Relaxed surfaces of FeCoSi2 (P21)

Miller indices refer to the conventional cell with roughly a = 4.4 Å, b = 4.4 Å, c = 4.4 Å, beta = 90.1°. A slab's termination, or an adsorbate's site, needn't be the most stable one. Unless it was free, the lattice is the bulk crystal's, which may come from another functional.

A (102) slab (8 Co, 8 Fe and 16 Si atoms, net moment 10.6 μB), relaxed in RPBE:
32
Lattice="4.476 0 0 0 10.0327 0 0 0 20.7966" pbc="T T F"
Si 0.624 7.618 7.056
Co 1.59 2.556 7.241
Si 1.595 0.199 7.346
Fe 0.626 5.266 7.269
Si 3.793 1.824 7.398
Si 2.905 4.422 7.564
Fe 2.832 6.791 7.553
Co 3.846 9.426 7.71
Si 0.685 3.572 9.065
Co 1.624 8.696 9.123
Fe 0.633 1.236 9.275
Si 1.541 6.219 9.361
Si 3.775 7.851 9.434
Fe 2.854 2.809 9.584
Si 2.943 0.478 9.705
Co 3.835 5.366 9.67
Co 1.597 4.701 11.126
Si 0.705 9.588 11.092
Fe 0.616 7.257 11.213
Si 1.537 2.215 11.363
Si 3.779 3.847 11.436
Fe 2.871 8.83 11.521
Co 3.862 1.371 11.674
Si 2.923 6.494 11.731
Co 1.608 0.64 13.087
Fe 0.594 3.275 13.243
Si 0.667 5.644 13.232
Si 1.555 8.243 13.398
Fe 2.864 4.8 13.528
Si 3.833 9.867 13.451
Co 3.828 7.51 13.556
Si 2.862 2.448 13.74

A (102) slab with H added as an adsorbate (16 Co, 16 Fe, 1 H and 32 Si atoms, net moment 20.8 μB), relaxed in RPBE with the first 32 atoms held:
65
Lattice="8.9521 0 0 0 10.0327 0 0 0 20.7966" pbc="T T F"
Si 0.624 7.618 5.806
Si 5.1 7.618 5.806
Co 1.59 2.556 5.991
Co 6.066 2.556 5.991
Fe 0.626 5.266 6.019
Fe 5.102 5.266 6.019
Si 1.595 0.199 6.096
Si 6.071 0.199 6.096
Si 3.793 1.824 6.148
Si 8.269 1.824 6.148
Si 2.905 4.422 6.314
Si 7.381 4.422 6.314
Fe 2.832 6.791 6.303
Fe 7.308 6.791 6.303
Co 3.846 9.426 6.46
Co 8.322 9.426 6.46
Si 0.685 3.572 7.815
Si 5.161 3.572 7.815
Co 1.624 8.696 7.873
Co 6.1 8.696 7.873
Fe 0.633 1.236 8.025
Fe 5.109 1.236 8.025
Si 1.541 6.219 8.111
Si 6.017 6.219 8.111
Si 3.775 7.851 8.184
Si 8.251 7.851 8.184
Fe 2.854 2.809 8.334
Fe 7.33 2.809 8.334
Co 3.835 5.366 8.42
Co 8.311 5.366 8.42
Si 2.943 0.478 8.455
Si 7.419 0.478 8.455
Si 0.7 9.593 9.838
Si 5.179 9.587 9.842
Co 1.591 4.704 9.879
Co 6.082 4.696 9.861
Fe 0.613 7.259 9.965
Fe 5.094 7.253 9.965
Si 1.537 2.216 10.109
Si 6.011 2.21 10.114
Si 8.256 3.845 10.185
Si 3.766 3.86 10.209
Fe 2.867 8.833 10.269
Fe 7.343 8.83 10.275
Co 3.859 1.367 10.434
Co 8.335 1.373 10.425
Si 2.915 6.499 10.43
Si 7.4 6.492 10.484
Co 6.069 0.627 11.842
Co 1.613 0.656 11.84
Si 5.171 5.62 11.926
Fe 0.604 3.282 11.993
Fe 5.084 3.268 11.984
Si 0.65 5.642 11.987
Si 5.999 8.224 12.137
Si 1.531 8.299 12.131
Si 3.822 9.826 12.207
Si 8.302 9.878 12.203
Fe 7.353 4.789 12.273
Fe 2.854 4.862 12.307
Co 3.774 7.427 12.304
Co 8.302 7.519 12.316
Si 7.336 2.438 12.488
Si 2.876 2.483 12.48
H 3.032 6.352 13.283

A (102) slab with H added as an adsorbate (16 Co, 16 Fe, 1 H and 32 Si atoms, net moment 21.3 μB), relaxed in RPBE with the first 32 atoms held:
65
Lattice="8.9521 0 0 0 10.0327 0 0 0 20.7966" pbc="T T F"
Si 0.624 7.618 5.806
Si 5.1 7.618 5.806
Co 1.59 2.556 5.991
Co 6.066 2.556 5.991
Fe 0.626 5.266 6.019
Fe 5.102 5.266 6.019
Si 1.595 0.199 6.096
Si 6.071 0.199 6.096
Si 3.793 1.824 6.148
Si 8.269 1.824 6.148
Si 2.905 4.422 6.314
Si 7.381 4.422 6.314
Fe 2.832 6.791 6.303
Fe 7.308 6.791 6.303
Co 3.846 9.426 6.46
Co 8.322 9.426 6.46
Si 0.685 3.572 7.815
Si 5.161 3.572 7.815
Co 1.624 8.696 7.873
Co 6.1 8.696 7.873
Fe 0.633 1.236 8.025
Fe 5.109 1.236 8.025
Si 1.541 6.219 8.111
Si 6.017 6.219 8.111
Si 3.775 7.851 8.184
Si 8.251 7.851 8.184
Fe 2.854 2.809 8.334
Fe 7.33 2.809 8.334
Co 3.835 5.366 8.42
Co 8.311 5.366 8.42
Si 2.943 0.478 8.455
Si 7.419 0.478 8.455
Si 0.697 9.591 9.831
Si 5.178 9.588 9.841
Co 1.595 4.699 9.878
Co 6.074 4.7 9.874
Fe 0.617 7.254 9.971
Fe 5.089 7.257 9.971
Si 1.541 2.21 10.113
Si 6.016 2.215 10.111
Si 8.256 3.846 10.187
Si 3.78 3.851 10.187
Fe 2.862 8.838 10.266
Fe 7.345 8.829 10.276
Co 3.864 1.377 10.416
Co 8.342 1.37 10.427
Si 2.92 6.496 10.456
Si 7.394 6.495 10.488
Co 1.61 0.624 11.846
Co 6.08 0.638 11.831
Fe 0.605 3.266 11.993
Fe 5.075 3.266 11.991
Si 0.635 5.625 11.979
Si 5.137 5.63 11.99
Si 1.549 8.266 12.147
Si 6.019 8.24 12.156
Si 3.839 9.868 12.187
Si 8.302 9.871 12.207
Fe 2.848 4.796 12.278
Fe 7.324 4.788 12.268
Co 3.803 7.488 12.302
Co 8.312 7.515 12.316
Si 2.874 2.436 12.49
Si 7.344 2.44 12.492
H 2.63 7.475 13.379
